Relaxed surfaces of AuIrNi26BGe30AsPt4 (Pm)

Miller indices refer to the conventional cell with roughly a = 10.7 Å, b = 7.0 Å, c = 11.8 Å, beta = 89.7°. A slab's termination, or an adsorbate's site, needn't be the most stable one. Unless it was free, the lattice is the bulk crystal's, which may come from another functional.

A (011) slab with NH3 added as an adsorbate (As2Au2B2Ge60H3Ir2NNi52Pt8), relaxed in r2SCAN with the first 64 atoms held:
132
Lattice="10.7264 0 0 0.0489 13.7244 0 0 0 25.4508" pbc="T T F"
Ge 6.172 9.123 5.94
Ge 6.968 5.547 6.024
Ge 1.759 5.568 6.005
Ge 1.008 9.123 5.958
Ge 6.982 12.54 5.984
Ge 0.91 2.236 6.072
Ge 6.233 2.206 6.074
Ge 1.716 12.536 6.05
Ni 2.611 0.832 6.863
Pt 7.923 7.688 6.888
Ni 5.33 11.12 6.906
Ni 0.051 11.155 6.918
Ni 7.919 0.826 6.958
Ni 5.314 4.225 7.005
Ni 10.73 4.212 6.976
Ni 2.626 7.678 7.007
Ni 0.015 0.177 7.127
Pt 10.745 7.003 7.06
Ni 2.62 10.476 7.095
Ni 7.879 10.49 7.066
Ni 5.372 0.18 7.168
Ni 7.877 3.543 7.185
Ni 2.551 3.582 7.215
Ni 5.332 6.997 7.159
Ge 8.987 12.481 7.73
Ge 9.712 9.188 7.797
Ge 3.686 12.513 7.844
Ge 4.272 2.18 7.889
Ge 9.636 2.171 7.87
Ge 8.978 5.501 7.909
Ge 3.638 5.608 7.91
Ge 4.303 9.041 7.874
Ge 1.659 0.581 8.902
Ge 1.159 10.647 8.9
Ge 6.328 10.768 8.912
Ge 6.924 0.408 8.995
Ge 0.991 3.833 9.025
Ge 6.348 3.806 9.016
Ge 1.581 7.238 9.048
Ge 6.85 7.172 9.03
Ni 8 2.41 9.79
Ni 2.666 2.45 9.811
Ni 5.267 5.755 9.832
Ni 10.652 5.798 9.806
Ni 2.716 9.203 9.788
Pt 7.964 9.234 9.801
Au 0.051 12.741 9.759
Ni 5.288 12.723 9.769
Ni 5.331 1.823 10.115
Ni 10.681 1.865 10.132
Ni 2.615 5.226 10.143
Ni 2.687 12.151 10.107
Ni 7.939 5.21 10.153
Ni 5.288 8.697 10.164
Ir 8.097 12.054 10.163
Pt 10.668 8.89 10.285
Ge 3.634 0.453 10.936
Ge 8.951 0.513 11.004
Ge 4.295 3.813 10.976
Ge 9.641 3.838 10.961
Ge 9.022 7.14 11.038
Ge 3.681 7.2 10.979
B 9.397 10.624 11.006
As 4.25 10.704 10.959
Ge 1.56 2.127 11.945
Ge 6.301 12.484 11.916
Ge 6.931 2.125 11.968
Ge 0.974 5.509 11.951
Ge 6.332 5.485 11.98
Ge 6.896 8.824 12.022
Ge 1.771 8.876 12.006
Ge 1.13 12.469 12.024
Ni 5.271 0.696 12.822
Ni 2.628 4.092 12.767
Ni 7.994 4.091 12.841
Ni 5.268 7.446 12.843
Ni 10.691 7.477 12.819
Pt 10.677 10.378 12.801
Pt 7.943 10.921 12.815
Ni 10.649 0.714 12.868
Ni 2.703 10.95 12.861
Ni 7.901 0.141 13.087
Ni 2.608 0.173 13.071
Ni 5.358 3.548 13.129
Ni 10.687 3.541 13.068
Ni 2.596 6.942 13.107
Ni 7.934 6.916 13.133
Ni 5.312 10.407 13.064
Ge 9.674 12.461 13.807
Ge 8.994 2.119 13.917
Ge 3.67 2.155 13.89
Ge 4.222 5.501 13.91
Ge 9.625 5.499 13.925
Ge 3.742 8.929 13.936
Ge 4.266 12.412 13.907
Ge 9.088 8.837 13.979
Ge 1.071 0.369 14.99
Ge 6.214 0.402 15.041
Ge 1.615 3.854 14.988
Ge 0.984 7.208 15.044
Ge 6.989 3.806 15.089
Ge 6.321 7.168 15.072
Ge 6.918 10.514 15.111
Ge 1.622 10.606 15.077
Ni 5.208 2.403 15.735
Ni 8.088 5.83 15.727
Ni 2.71 5.816 15.755
Ni 5.208 9.167 15.793
Ni 10.609 9.22 15.775
Ni 2.779 12.657 15.766
Ni 5.253 5.128 15.94
Pt 7.97 12.608 15.883
Ni 2.716 1.722 15.967
Ni 10.658 5.191 15.97
Ni 8.028 8.519 15.986
Ni 2.686 8.552 15.951
Ni 5.262 12.022 15.976
Pt 10.628 12.151 16.081
Ir 8.094 1.679 16.169
Au 0.051 2.353 16.25
B 9.54 0.269 16.36
Ge 3.569 3.769 16.831
Ge 3.606 10.588 16.845
As 4.308 0.327 16.905
Ge 4.339 7.141 16.877
Ge 9.729 7.183 16.88
Ge 8.88 3.98 17.048
Ge 8.926 10.479 17.012
H 6.74 0.578 18.314
N 7.308 1.42 18.263
H 6.724 2.205 18.531
H 8.065 1.344 18.933
